Relaxed structures from a DFT study of the reaction O-SiH2I* + H2O → O-SiH2(OH)* + HI (co-reactant's ligand exchange; following O-H* + SiH2I2 → O-SiH2I* + HI; the grafted Si is bonded to one O of the surface) on amorphous InGaZnO4 with 6.9 OH per nm²

They can include metastable forms and reference structures, such as a clean host or a free molecule. Learned potentials proposed many of the starting structures, and made any amorphous part.

A slab (Ga12H15IIn12O55SiZn12), relaxed in r2SCAN+rVV10 with the first 49 atoms held:
108
Lattice="10.829 0 0 0.3179 10.7511 0 0 0 27.5" pbc="T T F"
H 6.159 1.301 6.038
H 9.985 6.903 6
O 6.706 1.677 6.732
H 1.831 8.44 6.737
O 10.09 6.826 6.95
O 8.868 9.608 7.05
H 6.772 5.285 7.134
O 2.513 8.651 7.381
H 3.297 10.146 7.561
Zn 3.717 7.121 7.902
Zn 6.086 3.032 8.03
O 6.423 4.947 7.963
O 2.601 5.678 8.016
In 7.698 0.346 8.124
Zn 0.766 6.134 8.088
Ga 9.493 8.29 8.071
O 3.888 10.652 8.162
O 5.386 7.717 8.442
O 4.489 2.702 9.114
O 0.259 7.92 9.051
O 1.716 3.176 9.243
Zn 1.709 9.127 9.236
Ga 4.83 9.322 9.173
O 7.258 2.042 9.269
In 2.622 1.39 9.402
H 9.552 5.044 9.396
O 10.501 5.272 9.447
O 6.345 10.305 9.376
O 8.415 7.617 9.45
In 3.377 4.463 9.578
In 6.727 6.307 9.645
O 9.246 10.389 9.787
O 0.994 0.127 9.881
O 3.435 8.629 10.243
In 5.629 1.426 10.6
O 8.09 4.944 10.619
O 4.987 5.459 10.582
Ga 10.218 0.599 10.681
O 9.913 2.411 10.734
Zn 8.079 2.971 10.749
In 10.23 7.105 10.838
In 7.68 9.351 10.783
In 0.573 3.853 10.89
O 3.678 0.929 11.12
O 2.184 5.177 11.183
Zn 4.381 7.154 11.381
O 6.287 7.765 11.385
O 6.467 2.804 11.964
Zn 2.419 8.977 11.968
O 0.554 8.512 11.886
O 6.585 0.074 11.97
O 1.539 2.359 12.115
O 10.399 5.541 12.209
Zn 5.671 4.569 12.295
Ga 8.679 4.983 12.434
O 9.962 0.344 12.525
O 8.751 8.313 12.486
Ga 2.894 1.186 12.864
O 3.311 7.321 12.905
Ga 7.085 7.536 13.065
Ga 10.271 9.341 13.098
O 8.908 3.31 13.199
O 7.182 5.713 13.216
In 2.324 5.428 13.276
O 3.058 10.105 13.317
In 10.752 2.186 13.445
In 6.55 1.26 13.599
O 4.267 4.597 13.665
O 4.459 1.647 13.868
O 6.015 8.42 14.234
Zn 4.099 8.615 14.173
O 1.618 1.326 14.445
O 0.977 4.062 14.518
Ga 4.732 3.229 14.77
O 1.343 6.594 14.807
O 10.76 9.599 14.856
O 6.609 2.943 15.02
Ga 8.407 3.388 15.006
O 7.758 10.747 15.028
Zn 1.866 10.295 15.192
H 1.854 7.298 15.263
O 9.727 2.129 15.442
O 9.121 4.995 15.516
Ga 6.9 9.233 15.645
Zn 9.208 0.325 15.729
Ga 0.236 5.367 15.726
O 2.874 8.703 15.722
O 8.222 8.004 15.992
In 1.516 2.554 16.091
O 3.635 3.095 16.279
Zn 10.235 8.481 16.359
H 3.403 8.83 16.522
Ga 8.566 6.341 16.664
H 3.739 3.855 16.877
O 5.605 9.534 16.878
O 1.41 0.677 17.012
O 10.383 6.692 16.959
H 5.531 10.466 17.105
O 0.956 4.275 17.158
O 10.01 10.152 17.401
H 0.622 0.437 17.52
I 4.182 6.232 17.711
O 7.515 5.648 17.95
H 0.553 4.365 18.026
H 9.353 10.105 18.1
Si 6.356 6.192 18.91
H 6.548 7.588 19.363
H 6.155 5.27 20.048

A slab (Ga12H15IIn12O55SiZn12), relaxed in r2SCAN+rVV10 with the first 49 atoms held:
108
Lattice="10.829 0 0 0.3179 10.7511 0 0 0 27.5" pbc="T T F"
H 6.159 1.301 6.038
H 9.985 6.903 6
O 6.706 1.677 6.732
H 1.831 8.44 6.737
O 10.09 6.826 6.95
O 8.868 9.608 7.05
H 6.772 5.285 7.134
O 2.513 8.651 7.381
H 3.297 10.146 7.561
Zn 3.717 7.121 7.902
Zn 6.086 3.032 8.03
O 6.423 4.947 7.963
O 2.601 5.678 8.016
In 7.698 0.346 8.124
Zn 0.766 6.134 8.088
Ga 9.493 8.29 8.071
O 3.888 10.652 8.162
O 5.386 7.717 8.442
O 4.489 2.702 9.114
O 0.259 7.92 9.051
O 1.716 3.176 9.243
Zn 1.709 9.127 9.236
Ga 4.83 9.322 9.173
O 7.258 2.042 9.269
In 2.622 1.39 9.402
H 9.552 5.044 9.396
O 10.501 5.272 9.447
O 6.345 10.305 9.376
O 8.415 7.617 9.45
In 3.377 4.463 9.578
In 6.727 6.307 9.645
O 9.246 10.389 9.787
O 0.994 0.127 9.881
O 3.435 8.629 10.243
In 5.629 1.426 10.6
O 8.09 4.944 10.619
O 4.987 5.459 10.582
Ga 10.218 0.599 10.681
O 9.913 2.411 10.734
Zn 8.079 2.971 10.749
In 10.23 7.105 10.838
In 7.68 9.351 10.783
In 0.573 3.853 10.89
O 3.678 0.929 11.12
O 2.184 5.177 11.183
Zn 4.381 7.154 11.381
O 6.287 7.765 11.385
O 6.467 2.804 11.964
Zn 2.419 8.977 11.968
O 0.56 8.508 11.885
O 6.572 0.07 11.97
O 1.541 2.359 12.114
O 10.398 5.534 12.209
Zn 5.677 4.575 12.289
Ga 8.682 4.967 12.441
O 9.969 0.342 12.522
O 8.761 8.321 12.461
Ga 2.903 1.194 12.865
O 3.306 7.32 12.906
Ga 7.11 7.532 13.067
Ga 10.278 9.34 13.098
O 8.91 3.292 13.21
O 7.187 5.711 13.214
In 2.312 5.422 13.277
O 3.064 10.103 13.328
In 10.759 2.175 13.447
In 6.559 1.274 13.586
O 4.271 4.614 13.656
O 4.461 1.662 13.872
Zn 4.113 8.614 14.146
O 6.02 8.448 14.222
O 1.645 1.335 14.447
O 0.978 4.059 14.524
Ga 4.747 3.249 14.762
O 1.327 6.584 14.814
O 10.817 9.608 14.839
O 7.494 0.015 14.987
O 6.613 2.943 14.997
Ga 8.416 3.351 15.027
Zn 1.892 10.294 15.18
H 1.851 7.289 15.251
O 9.767 2.113 15.447
O 9.136 4.938 15.549
Ga 7.07 9.188 15.545
O 8.386 7.931 15.609
Ga 0.224 5.348 15.747
O 2.906 8.673 15.721
Zn 9.237 0.324 15.789
In 1.518 2.557 16.09
O 3.622 3.224 16.261
Zn 10.303 8.423 16.285
H 4.512 0.799 16.573
Ga 8.518 6.356 16.574
H 3.3 8.688 16.598
H 3.697 3.989 16.841
O 1.474 0.668 17.01
O 10.345 6.662 16.97
O 6.081 9.37 17.073
O 0.984 4.273 17.184
O 10.068 10.062 17.373
H 0.694 0.411 17.524
Si 5.185 0.016 17.631
O 7.155 5.924 17.643
H 6.665 6.709 17.906
H 0.51 4.322 18.02
H 9.436 10.074 18.099
I 7 1.508 18.467
H 4.63 10.532 18.799

A slab (Ga12H15IIn12O55SiZn12), relaxed in r2SCAN+rVV10 with the first 49 atoms held:
108
Lattice="10.829 0 0 0.3179 10.7511 0 0 0 27.5" pbc="T T F"
H 6.159 1.301 6.038
H 9.985 6.903 6
O 6.706 1.677 6.732
H 1.832 8.44 6.737
O 10.09 6.826 6.95
O 8.868 9.608 7.05
H 6.772 5.285 7.134
O 2.513 8.651 7.381
H 3.297 10.146 7.561
Zn 3.717 7.121 7.902
Zn 6.086 3.032 8.03
O 6.423 4.947 7.963
O 2.601 5.678 8.016
In 7.698 0.346 8.124
Zn 0.766 6.134 8.088
Ga 9.493 8.29 8.071
O 3.888 10.652 8.162
O 5.386 7.717 8.442
O 4.489 2.702 9.114
O 0.259 7.92 9.051
O 1.716 3.176 9.243
Zn 1.709 9.127 9.236
Ga 4.83 9.322 9.173
O 7.258 2.042 9.269
In 2.622 1.39 9.402
H 9.552 5.044 9.396
O 10.501 5.272 9.447
O 8.415 7.617 9.45
O 6.345 10.305 9.376
In 3.377 4.463 9.578
In 6.727 6.307 9.645
O 9.246 10.39 9.787
O 0.994 0.127 9.881
O 3.435 8.628 10.243
In 5.629 1.426 10.6
O 8.09 4.944 10.619
O 4.987 5.459 10.582
Ga 10.218 0.599 10.681
O 9.913 2.411 10.734
Zn 8.079 2.971 10.749
In 10.23 7.105 10.838
In 7.68 9.351 10.783
In 0.573 3.853 10.89
O 3.678 0.929 11.12
O 2.184 5.177 11.183
Zn 4.381 7.154 11.381
O 6.286 7.765 11.385
O 6.467 2.804 11.964
Zn 2.419 8.978 11.968
O 0.555 8.511 11.886
O 6.586 0.075 11.969
O 1.54 2.358 12.115
O 10.399 5.54 12.209
Zn 5.671 4.57 12.293
Ga 8.679 4.982 12.435
O 9.964 0.344 12.526
O 8.753 8.315 12.483
Ga 2.895 1.186 12.865
O 3.308 7.32 12.904
Ga 7.088 7.537 13.066
Ga 10.273 9.341 13.097
O 8.908 3.306 13.196
O 7.183 5.714 13.215
In 2.321 5.429 13.277
O 3.057 10.105 13.319
In 10.755 2.185 13.447
In 6.55 1.263 13.597
O 4.267 4.6 13.662
O 4.458 1.647 13.871
O 6.012 8.427 14.225
Zn 4.097 8.613 14.172
O 1.622 1.326 14.448
O 0.976 4.062 14.518
Ga 4.733 3.232 14.768
O 1.336 6.595 14.809
O 10.768 9.601 14.855
O 7.441 0.006 15.029
O 6.608 2.946 15.018
Ga 8.406 3.383 15.003
Zn 1.872 10.294 15.196
H 1.854 7.293 15.266
O 9.729 2.128 15.441
O 9.122 4.99 15.509
Ga 6.908 9.236 15.632
Zn 9.214 0.323 15.728
Ga 0.231 5.365 15.727
O 2.875 8.694 15.722
O 8.238 8.002 15.932
In 1.523 2.556 16.092
O 3.638 3.113 16.279
Zn 10.241 8.473 16.349
H 3.4 8.801 16.527
Ga 8.551 6.346 16.634
H 3.74 3.872 16.878
O 5.627 9.496 16.888
O 1.417 0.679 17.013
O 10.367 6.686 16.962
H 5.55 10.419 17.147
O 0.954 4.276 17.158
O 10.01 10.142 17.396
H 0.631 0.439 17.525
O 7.434 5.68 17.877
I 4.07 6.211 17.913
H 0.559 4.369 18.029
H 9.355 10.096 18.098
Si 6.349 6.252 18.907
H 6.562 7.667 19.284
H 6.254 5.376 20.093

A slab (Ga12H15IIn12O55SiZn12), relaxed in r2SCAN+rVV10 with the first 49 atoms held:
108
Lattice="10.829 0 0 0.3179 10.7511 0 0 0 27.5" pbc="T T F"
H 6.159 1.301 6.038
H 9.985 6.903 6
O 6.706 1.677 6.732
H 1.831 8.44 6.737
O 10.09 6.826 6.95
O 8.868 9.608 7.05
H 6.772 5.285 7.134
O 2.513 8.651 7.381
H 3.297 10.146 7.561
Zn 3.717 7.121 7.902
Zn 6.086 3.032 8.03
O 6.423 4.947 7.963
O 2.601 5.678 8.016
In 7.698 0.346 8.124
Zn 0.766 6.134 8.088
Ga 9.493 8.29 8.071
O 3.888 10.652 8.162
O 5.386 7.717 8.442
O 4.489 2.702 9.114
O 0.259 7.92 9.051
O 1.716 3.176 9.243
Zn 1.709 9.127 9.236
Ga 4.83 9.322 9.173
O 7.258 2.042 9.269
In 2.622 1.39 9.402
H 9.552 5.044 9.396
O 10.501 5.272 9.447
O 6.345 10.305 9.376
O 8.415 7.617 9.45
In 3.377 4.463 9.578
In 6.727 6.307 9.645
O 9.246 10.389 9.787
O 0.994 0.127 9.881
O 3.435 8.629 10.243
In 5.629 1.426 10.6
O 8.09 4.944 10.619
O 4.987 5.459 10.582
Ga 10.218 0.599 10.681
O 9.913 2.411 10.734
Zn 8.079 2.971 10.749
In 10.23 7.105 10.838
In 7.68 9.351 10.783
In 0.573 3.853 10.89
O 3.678 0.929 11.12
O 2.184 5.177 11.183
Zn 4.381 7.154 11.381
O 6.287 7.765 11.385
O 6.467 2.804 11.964
Zn 2.419 8.977 11.968
O 0.561 8.507 11.885
O 6.572 0.07 11.97
O 1.541 2.359 12.113
O 10.398 5.533 12.209
Zn 5.676 4.576 12.29
Ga 8.681 4.966 12.441
O 9.969 0.342 12.521
O 8.763 8.321 12.455
Ga 2.903 1.195 12.865
O 3.306 7.319 12.906
Ga 7.114 7.533 13.07
Ga 10.278 9.34 13.096
O 8.91 3.291 13.211
O 7.186 5.711 13.214
In 2.311 5.423 13.277
O 3.063 10.103 13.327
In 10.759 2.174 13.445
In 6.558 1.274 13.584
O 4.269 4.612 13.657
O 4.461 1.661 13.871
Zn 4.113 8.615 14.145
O 6.019 8.454 14.218
O 1.647 1.337 14.447
O 0.977 4.061 14.525
Ga 4.746 3.247 14.763
O 1.323 6.587 14.813
O 10.821 9.612 14.835
O 7.499 0.017 14.983
O 6.612 2.942 14.997
Ga 8.416 3.346 15.027
Zn 1.893 10.296 15.177
H 1.852 7.289 15.251
O 9.771 2.113 15.449
Ga 7.085 9.185 15.534
O 9.134 4.93 15.557
O 8.396 7.92 15.557
Ga 0.222 5.348 15.748
O 2.905 8.673 15.72
Zn 9.24 0.326 15.791
In 1.514 2.559 16.091
O 3.622 3.213 16.263
Zn 10.308 8.417 16.269
H 4.523 0.758 16.564
Ga 8.512 6.361 16.557
H 3.292 8.689 16.6
H 3.709 3.968 16.856
O 1.468 0.668 17.009
O 10.338 6.664 16.966
O 6.128 9.355 17.085
O 0.985 4.276 17.186
O 10.054 10.049 17.367
H 0.691 0.41 17.527
O 7.134 5.974 17.622
Si 5.529 10.749 17.63
H 6.655 6.775 17.861
H 0.509 4.325 18.02
H 9.42 10.057 18.091
I 7.002 1.527 18.448
H 4.661 10.512 18.802

A slab (Ga12H17IIn12O56SiZn12), relaxed in r2SCAN+rVV10 with the first 49 atoms held:
111
Lattice="10.829 0 0 0.3179 10.7511 0 0 0 27.5" pbc="T T F"
H 6.159 1.301 6.038
H 9.985 6.903 6
O 6.706 1.677 6.732
H 1.831 8.44 6.737
O 10.09 6.826 6.95
O 8.868 9.608 7.05
H 6.772 5.285 7.134
O 2.513 8.651 7.381
H 3.297 10.146 7.561
Zn 3.717 7.121 7.902
Zn 6.086 3.032 8.03
O 6.423 4.947 7.963
O 2.601 5.678 8.016
In 7.698 0.346 8.124
Zn 0.766 6.134 8.088
Ga 9.493 8.29 8.071
O 3.888 10.652 8.162
O 5.386 7.717 8.442
O 4.489 2.702 9.114
O 0.259 7.92 9.051
O 1.716 3.176 9.243
Zn 1.709 9.127 9.236
Ga 4.83 9.322 9.173
O 7.258 2.042 9.269
In 2.622 1.39 9.402
H 9.552 5.044 9.396
O 10.501 5.272 9.447
O 6.345 10.305 9.376
O 8.415 7.617 9.45
In 3.377 4.463 9.578
In 6.727 6.307 9.645
O 9.246 10.389 9.787
O 0.994 0.127 9.881
O 3.435 8.629 10.243
In 5.629 1.426 10.6
O 8.09 4.944 10.619
O 4.987 5.459 10.582
Ga 10.218 0.599 10.681
O 9.913 2.411 10.734
Zn 8.079 2.971 10.749
In 10.23 7.105 10.838
In 7.68 9.351 10.783
In 0.573 3.853 10.89
O 3.678 0.929 11.12
O 2.184 5.177 11.183
Zn 4.381 7.154 11.381
O 6.287 7.765 11.385
O 6.467 2.804 11.964
Zn 2.419 8.977 11.968
O 0.564 8.507 11.88
O 6.577 0.07 11.971
O 1.538 2.36 12.122
O 10.399 5.538 12.211
Zn 5.671 4.573 12.286
Ga 8.681 4.97 12.436
O 8.765 8.325 12.449
O 9.976 0.348 12.524
Ga 2.902 1.196 12.865
O 3.3 7.317 12.906
Ga 7.118 7.532 13.069
Ga 10.284 9.344 13.088
O 8.918 3.299 13.204
O 7.187 5.711 13.217
In 2.302 5.423 13.282
O 3.052 10.105 13.332
In 10.772 2.179 13.474
In 6.552 1.274 13.584
O 4.259 4.602 13.64
O 4.464 1.654 13.857
Zn 4.099 8.612 14.146
O 6.006 8.454 14.208
O 1.666 1.354 14.468
O 0.981 4.057 14.543
Ga 4.736 3.244 14.757
O 1.287 6.589 14.813
O 10.828 9.619 14.828
O 7.471 0.032 15.017
O 6.604 2.938 15.006
Ga 8.404 3.332 15.009
H 1.83 7.28 15.249
Zn 1.898 10.313 15.19
O 9.736 2.096 15.435
O 8.409 7.917 15.472
Ga 7.089 9.177 15.508
O 9.107 4.91 15.582
O 2.889 8.672 15.72
Zn 9.241 0.31 15.783
Ga 0.211 5.33 15.765
In 1.623 2.585 16.116
Zn 10.33 8.405 16.241
O 3.67 3.206 16.264
Ga 8.498 6.382 16.5
H 4.567 0.683 16.635
H 3.253 8.643 16.609
O 1.504 0.682 17.023
H 4.057 3.742 17.012
O 10.305 6.664 16.964
O 6.174 9.253 17.103
O 0.932 4.252 17.191
O 10.048 10.023 17.354
H 0.725 0.445 17.546
O 7.046 6.189 17.557
H 6.65 7.058 17.707
Si 5.528 10.61 17.682
H 5.742 5.076 17.858
H 0.518 4.317 18.055
O 5.012 4.472 18.13
H 9.422 10.012 18.084
I 6.989 1.341 18.639
H 5.462 3.75 18.583
H 4.628 10.318 18.816

A slab (Ga12H17IIn12O56SiZn12), relaxed in r2SCAN+rVV10 with the first 49 atoms held:
111
Lattice="10.829 0 0 0.3179 10.7511 0 0 0 27.5" pbc="T T F"
H 6.159 1.301 6.038
H 9.985 6.903 6
O 6.706 1.677 6.732
H 1.831 8.44 6.737
O 10.09 6.826 6.95
O 8.868 9.608 7.05
H 6.772 5.285 7.134
O 2.513 8.651 7.381
H 3.297 10.146 7.561
Zn 3.717 7.121 7.902
Zn 6.086 3.032 8.03
O 6.423 4.947 7.963
O 2.601 5.678 8.016
In 7.698 0.346 8.124
Zn 0.766 6.134 8.088
Ga 9.493 8.29 8.071
O 3.888 10.652 8.162
O 5.386 7.717 8.442
O 4.489 2.702 9.114
O 0.259 7.92 9.051
O 1.716 3.176 9.243
Zn 1.709 9.127 9.236
Ga 4.83 9.322 9.173
O 7.258 2.042 9.269
In 2.622 1.39 9.402
H 9.552 5.044 9.396
O 10.501 5.272 9.447
O 6.345 10.305 9.376
O 8.415 7.617 9.45
In 3.377 4.463 9.578
In 6.727 6.307 9.645
O 9.246 10.389 9.787
O 0.994 0.127 9.881
O 3.435 8.629 10.243
In 5.629 1.426 10.6
O 8.09 4.944 10.619
O 4.987 5.459 10.582
Ga 10.218 0.599 10.681
O 9.913 2.411 10.734
Zn 8.079 2.971 10.749
In 10.23 7.105 10.838
In 7.68 9.351 10.783
In 0.573 3.853 10.89
O 3.678 0.929 11.12
O 2.184 5.177 11.183
Zn 4.381 7.154 11.381
O 6.287 7.765 11.385
O 6.467 2.804 11.964
Zn 2.419 8.977 11.968
O 0.555 8.51 11.886
O 6.568 0.066 11.971
O 1.538 2.351 12.118
O 10.403 5.542 12.211
Zn 5.684 4.576 12.275
Ga 8.685 4.978 12.438
O 9.976 0.341 12.526
O 8.75 8.325 12.483
Ga 2.901 1.188 12.866
O 3.298 7.32 12.901
Ga 7.093 7.539 13.069
Ga 10.279 9.341 13.104
O 8.92 3.296 13.18
O 7.19 5.718 13.218
In 2.31 5.431 13.279
O 3.056 10.1 13.332
In 10.769 2.173 13.464
In 6.55 1.267 13.587
O 4.269 4.616 13.617
O 4.457 1.665 13.871
O 6.001 8.433 14.239
Zn 4.088 8.595 14.162
O 1.655 1.337 14.463
O 1 4.061 14.527
Ga 4.747 3.268 14.739
O 1.287 6.603 14.805
O 10.796 9.592 14.856
O 7.473 0 14.993
O 6.613 2.954 14.984
Ga 8.415 3.345 14.987
Zn 1.878 10.306 15.205
H 1.83 7.286 15.257
O 9.734 2.099 15.422
O 9.143 4.938 15.5
Ga 7.004 9.206 15.579
Ga 0.224 5.344 15.743
O 2.873 8.674 15.725
Zn 9.223 0.314 15.784
O 8.305 7.945 15.76
In 1.645 2.599 16.086
O 3.677 3.329 16.261
Zn 10.265 8.419 16.318
H 4.494 0.994 16.535
Ga 8.496 6.315 16.565
H 3.3 8.648 16.587
H 3.783 4.221 16.676
O 1.524 0.713 17.026
O 10.307 6.641 16.986
O 5.961 9.512 17.048
O 4.365 5.808 17.11
O 0.967 4.271 17.181
H 5.342 5.866 17.228
O 10.073 10.076 17.384
H 0.738 0.49 17.545
Si 5.128 0.18 17.589
O 7.08 5.771 17.555
H 7.17 4.853 17.836
H 0.488 4.296 18.013
H 4.001 6.097 17.951
H 9.439 10.091 18.108
I 7.033 1.613 18.409
H 4.28 0.012 18.785

A slab (Ga12H17IIn12O56SiZn12), relaxed in r2SCAN+rVV10 with the first 49 atoms held:
111
Lattice="10.829 0 0 0.3179 10.7511 0 0 0 27.5" pbc="T T F"
H 6.159 1.301 6.038
H 9.985 6.903 6
O 6.706 1.677 6.732
H 1.831 8.44 6.737
O 10.09 6.826 6.95
O 8.868 9.608 7.05
H 6.772 5.285 7.134
O 2.513 8.651 7.381
H 3.297 10.146 7.561
Zn 3.717 7.121 7.902
Zn 6.086 3.032 8.03
O 6.423 4.947 7.963
O 2.601 5.678 8.016
In 7.698 0.346 8.124
Zn 0.766 6.134 8.088
Ga 9.493 8.29 8.071
O 3.888 10.652 8.162
O 5.386 7.717 8.442
O 4.489 2.702 9.114
O 0.259 7.92 9.051
O 1.716 3.176 9.243
Zn 1.709 9.127 9.236
Ga 4.83 9.322 9.173
O 7.258 2.042 9.269
In 2.622 1.39 9.402
H 9.552 5.044 9.396
O 10.501 5.272 9.447
O 6.345 10.305 9.376
O 8.415 7.617 9.45
In 3.377 4.463 9.578
In 6.727 6.307 9.645
O 9.246 10.389 9.787
O 0.994 0.127 9.881
O 3.435 8.629 10.243
In 5.629 1.426 10.6
O 8.09 4.944 10.619
O 4.987 5.459 10.582
Ga 10.218 0.599 10.681
O 9.913 2.411 10.734
Zn 8.079 2.971 10.749
In 10.23 7.105 10.838
In 7.68 9.351 10.783
In 0.573 3.853 10.89
O 3.678 0.929 11.12
O 2.184 5.177 11.183
Zn 4.381 7.154 11.381
O 6.287 7.765 11.385
O 6.467 2.804 11.964
Zn 2.419 8.977 11.968
O 0.557 8.51 11.886
O 6.57 0.069 11.973
O 1.542 2.354 12.117
O 10.397 5.531 12.205
Zn 5.677 4.578 12.285
Ga 8.682 4.966 12.445
O 9.969 0.34 12.523
O 8.755 8.324 12.474
Ga 2.902 1.188 12.87
O 3.303 7.317 12.898
Ga 7.103 7.533 13.069
Ga 10.281 9.34 13.105
O 8.905 3.283 13.202
O 7.183 5.712 13.212
In 2.309 5.425 13.272
O 3.069 10.099 13.331
In 10.759 2.172 13.446
In 6.561 1.288 13.579
O 4.272 4.625 13.65
O 4.459 1.672 13.874
O 6.015 8.446 14.235
Zn 4.102 8.598 14.152
O 1.639 1.322 14.456
O 0.993 4.061 14.516
Ga 4.748 3.264 14.758
O 1.281 6.605 14.768
O 10.807 9.606 14.852
O 7.508 0.033 14.98
O 6.614 2.953 14.991
Ga 8.418 3.363 15.023
H 1.813 7.322 15.187
Zn 1.898 10.29 15.217
O 9.77 2.129 15.452
O 9.151 4.966 15.479
Ga 7.08 9.215 15.529
Ga 0.219 5.362 15.723
O 8.355 7.931 15.662
O 2.866 8.636 15.69
Zn 9.256 0.335 15.786
In 1.526 2.573 16.081
O 3.623 3.27 16.262
Zn 10.283 8.42 16.302
H 4.563 0.904 16.45
Ga 8.505 6.329 16.579
H 3.229 8.396 16.554
H 3.639 4.101 16.754
O 1.484 0.691 17.023
O 10.327 6.653 16.976
O 6.094 9.491 17.065
O 0.986 4.295 17.166
O 10.054 10.07 17.38
H 0.71 0.441 17.549
Si 5.197 0.169 17.561
O 7.208 5.739 17.645
H 6.381 6.238 17.575
H 5.191 8.115 17.554
O 4.618 7.322 17.659
H 0.513 4.358 18
H 9.412 10.084 18.097
I 7.005 1.639 18.414
H 4.453 7.253 18.604
H 4.604 10.708 18.705

A slab (Ga12H17IIn12O56SiZn12), relaxed in r2SCAN+rVV10 with the first 49 atoms held:
111
Lattice="10.829 0 0 0.3179 10.7511 0 0 0 27.5" pbc="T T F"
H 6.159 1.301 6.038
H 9.985 6.903 6
O 6.706 1.677 6.732
H 1.832 8.44 6.737
O 10.09 6.826 6.95
O 8.868 9.608 7.05
H 6.772 5.285 7.134
O 2.513 8.651 7.381
H 3.297 10.146 7.561
Zn 3.717 7.121 7.902
Zn 6.086 3.032 8.03
O 6.423 4.947 7.963
O 2.601 5.678 8.016
In 7.698 0.346 8.124
Zn 0.766 6.134 8.088
Ga 9.493 8.29 8.071
O 3.888 10.652 8.162
O 5.386 7.717 8.442
O 4.489 2.702 9.114
O 0.259 7.92 9.051
O 1.716 3.176 9.243
Zn 1.709 9.127 9.236
Ga 4.83 9.322 9.173
O 7.258 2.042 9.269
In 2.622 1.39 9.402
H 9.552 5.044 9.396
O 10.501 5.272 9.447
O 8.415 7.617 9.45
O 6.345 10.305 9.376
In 3.377 4.463 9.578
In 6.727 6.307 9.645
O 9.246 10.39 9.787
O 0.994 0.127 9.881
O 3.435 8.628 10.243
In 5.629 1.426 10.6
O 8.09 4.944 10.619
O 4.987 5.459 10.582
Ga 10.218 0.599 10.681
O 9.913 2.411 10.734
Zn 8.079 2.971 10.749
In 10.23 7.105 10.838
In 7.68 9.351 10.783
In 0.573 3.853 10.89
O 3.678 0.929 11.12
O 2.184 5.177 11.183
Zn 4.381 7.154 11.381
O 6.286 7.765 11.385
O 6.467 2.804 11.964
Zn 2.419 8.978 11.968
O 0.56 8.508 11.882
O 6.563 0.064 11.987
O 1.555 2.371 12.114
O 10.393 5.54 12.21
Zn 5.639 4.538 12.277
Ga 8.677 4.966 12.438
O 9.963 0.334 12.521
O 8.754 8.309 12.474
Ga 2.926 1.22 12.89
O 3.301 7.313 12.902
Ga 7.103 7.511 13.048
Ga 10.276 9.333 13.093
O 8.926 3.296 13.2
O 7.177 5.693 13.225
In 2.308 5.404 13.272
O 3.103 10.108 13.311
In 10.764 2.172 13.43
In 6.493 1.269 13.613
O 4.241 4.583 13.623
O 4.448 1.741 13.923
Zn 4.103 8.613 14.141
O 6.006 8.333 14.257
O 1.609 1.29 14.427
O 0.976 4.034 14.522
O 1.334 6.565 14.82
O 10.789 9.573 14.843
Ga 4.781 3.352 14.893
O 6.654 2.892 15.031
Ga 8.437 3.344 15.01
O 7.766 10.728 15.006
Zn 1.885 10.26 15.173
H 5.276 5.819 15.348
H 1.865 7.257 15.272
O 9.763 2.091 15.444
O 9.142 4.947 15.541
Ga 6.986 9.18 15.571
Zn 9.222 0.29 15.725
Ga 0.245 5.324 15.746
O 2.897 8.647 15.714
O 8.319 7.964 15.834
In 1.491 2.496 16.087
O 5.207 5.164 16.057
O 3.573 3.048 16.32
Zn 10.293 8.439 16.346
H 3.374 8.76 16.544
Ga 8.573 6.331 16.632
H 5.968 5.325 16.684
H 3.619 3.825 16.89
O 5.721 9.431 16.876
O 1.432 0.606 17
O 10.382 6.654 16.99
O 0.958 4.226 17.178
O 10.051 10.108 17.377
H 0.633 0.344 17.483
O 7.223 5.714 17.672
H 0.501 4.291 18.021
H 9.425 10.028 18.107
H 6.026 0.807 18.231
H 6.944 6.375 18.317
Si 5.802 10.182 18.286
H 4.517 10.11 19.01
I 7.442 8.95 19.736
